Relaxed structures: TiN(001) on BeO(11−20) (wurtzite structure)

The metal film is strained to fit the substrate, and the learned potential PET-MAD placed it. DFT then relaxed the substrate's upper half and the film's two nearest planes, with the rest of the film rigid.

The substrate's slab alone (56 Be and 56 O atoms), relaxed in r2SCAN+rVV10:
112
Lattice="0 8.7249 0 -9.3069 0 0 0 0 28.1921" pbc="T T F"
O -6.225 0.567 5.5
O -1.571 0.567 5.5
O -7.736 2.748 5.502
O -3.082 2.748 5.502
O -6.225 4.93 5.5
O -1.571 4.93 5.5
O -7.736 7.111 5.502
O -3.082 7.111 5.502
Be -6.371 2.07 5.68
Be -1.718 2.07 5.68
Be -7.588 4.251 5.682
Be -2.934 4.251 5.682
Be -6.371 6.433 5.68
Be -1.718 6.433 5.68
Be -7.588 8.614 5.682
Be -2.934 8.614 5.682
Be -5.413 0 6.768
Be -0.759 0 6.768
O -8.527 0.533 6.801
O -3.874 0.533 6.801
Be -8.547 2.181 6.768
Be -3.893 2.181 6.768
O -5.433 2.714 6.801
O -0.779 2.714 6.801
Be -5.413 4.362 6.768
Be -0.759 4.362 6.768
O -8.527 4.895 6.801
O -3.874 4.895 6.801
Be -8.547 6.543 6.768
Be -3.893 6.543 6.768
O -5.433 7.076 6.801
O -0.779 7.076 6.801
O -6.198 0.527 8.163
O -1.545 0.527 8.163
Be -6.208 2.173 8.177
Be -1.554 2.173 8.177
O -7.762 2.708 8.164
O -3.108 2.708 8.164
Be -7.752 4.354 8.178
Be -3.098 4.354 8.178
O -6.198 4.89 8.163
O -1.545 4.89 8.163
Be -6.208 6.536 8.177
Be -1.554 6.536 8.177
O -7.762 7.071 8.164
O -3.108 7.071 8.164
Be -7.752 8.717 8.178
Be -3.098 8.717 8.178
O -8.531 0.528 9.509
O -3.878 0.528 9.509
Be -8.531 2.176 9.509
Be -3.878 2.176 9.509
O -5.429 2.71 9.509
O -0.775 2.71 9.509
Be -5.429 4.357 9.509
Be -0.775 4.357 9.509
O -8.531 4.891 9.509
O -3.878 4.891 9.509
Be -8.531 6.538 9.509
Be -3.878 6.538 9.509
O -5.429 7.072 9.509
O -0.775 7.072 9.509
Be -5.429 8.72 9.509
Be -0.775 8.72 9.509
Be -6.208 2.173 10.84
Be -1.555 2.173 10.84
Be -7.752 4.354 10.841
Be -3.099 4.354 10.841
Be -6.208 6.536 10.84
Be -1.555 6.536 10.84
Be -7.752 8.717 10.841
Be -3.099 8.717 10.841
O -6.198 0.527 10.855
O -1.545 0.527 10.855
O -7.762 2.708 10.855
O -3.108 2.708 10.855
O -6.198 4.889 10.855
O -1.545 4.889 10.855
O -7.762 7.071 10.855
O -3.108 7.071 10.855
O -8.528 0.533 12.217
O -3.874 0.533 12.217
Be -8.547 2.18 12.25
Be -3.893 2.18 12.25
O -5.433 2.714 12.217
O -0.779 2.714 12.217
Be -5.414 4.362 12.25
Be -0.76 4.362 12.25
O -8.528 4.895 12.217
O -3.874 4.895 12.217
Be -8.547 6.543 12.25
Be -3.893 6.543 12.25
O -5.433 7.076 12.217
O -0.779 7.076 12.217
Be -5.414 8.724 12.25
Be -0.76 8.724 12.25
Be -6.373 2.068 13.334
Be -1.719 2.068 13.334
Be -7.586 4.249 13.334
Be -2.933 4.249 13.334
Be -6.373 6.431 13.334
Be -1.719 6.431 13.334
Be -7.586 8.612 13.334
Be -2.933 8.612 13.334
O -6.225 0.566 13.517
O -1.572 0.566 13.517
O -7.735 2.748 13.517
O -3.082 2.748 13.517
O -6.225 4.929 13.517
O -1.572 4.929 13.517
O -7.735 7.11 13.517
O -3.082 7.11 13.517

The strained film alone (36 N and 36 Ti atoms), relaxed in r2SCAN+rVV10:
72
Lattice="0 8.7249 0 -9.3069 0 0 0 0 28.1921" pbc="T T F"
N -6.229 1.302 15.79
N -3.127 1.302 15.79
N -0.025 1.302 15.79
N -6.229 4.21 15.79
N -3.127 4.21 15.79
N -0.025 4.21 15.79
N -6.229 7.118 15.79
N -3.127 7.118 15.79
N -0.025 7.118 15.79
Ti -7.781 2.756 15.94
Ti -4.678 2.756 15.94
Ti -1.576 2.756 15.94
Ti -7.781 5.664 15.94
Ti -4.678 5.664 15.94
Ti -1.576 5.664 15.94
Ti -7.781 8.572 15.94
Ti -4.678 8.572 15.94
Ti -1.576 8.572 15.94
Ti -6.229 1.302 17.944
Ti -3.127 1.302 17.944
Ti -0.025 1.302 17.944
N -7.78 2.756 17.921
N -4.678 2.756 17.921
N -1.576 2.756 17.921
Ti -6.229 4.21 17.944
Ti -3.127 4.21 17.944
Ti -0.025 4.21 17.944
N -7.78 5.664 17.921
N -4.678 5.664 17.921
N -1.576 5.664 17.921
Ti -6.229 7.119 17.944
Ti -3.127 7.119 17.944
Ti -0.025 7.119 17.944
N -7.78 8.572 17.921
N -4.678 8.572 17.921
N -1.576 8.572 17.921
N -6.23 1.302 20.041
N -3.128 1.302 20.041
N -0.025 1.302 20.041
Ti -7.781 2.756 20.041
Ti -4.679 2.756 20.041
Ti -1.577 2.756 20.041
N -6.23 4.21 20.041
N -3.128 4.21 20.041
N -0.025 4.21 20.041
Ti -7.781 5.664 20.041
Ti -4.679 5.664 20.041
Ti -1.577 5.664 20.041
N -6.23 7.118 20.041
N -3.128 7.118 20.041
N -0.025 7.118 20.041
Ti -7.781 8.572 20.041
Ti -4.679 8.572 20.041
Ti -1.577 8.572 20.041
Ti -6.23 1.302 22.154
Ti -3.128 1.302 22.154
Ti -0.025 1.302 22.154
N -7.781 2.756 22.154
N -4.679 2.756 22.154
N -1.577 2.756 22.154
Ti -6.23 4.21 22.154
Ti -3.128 4.21 22.154
Ti -0.025 4.21 22.154
N -7.781 5.664 22.154
N -4.679 5.664 22.154
N -1.577 5.664 22.154
Ti -6.23 7.118 22.154
Ti -3.128 7.118 22.154
Ti -0.025 7.118 22.154
N -7.781 8.572 22.154
N -4.679 8.572 22.154
N -1.577 8.572 22.154
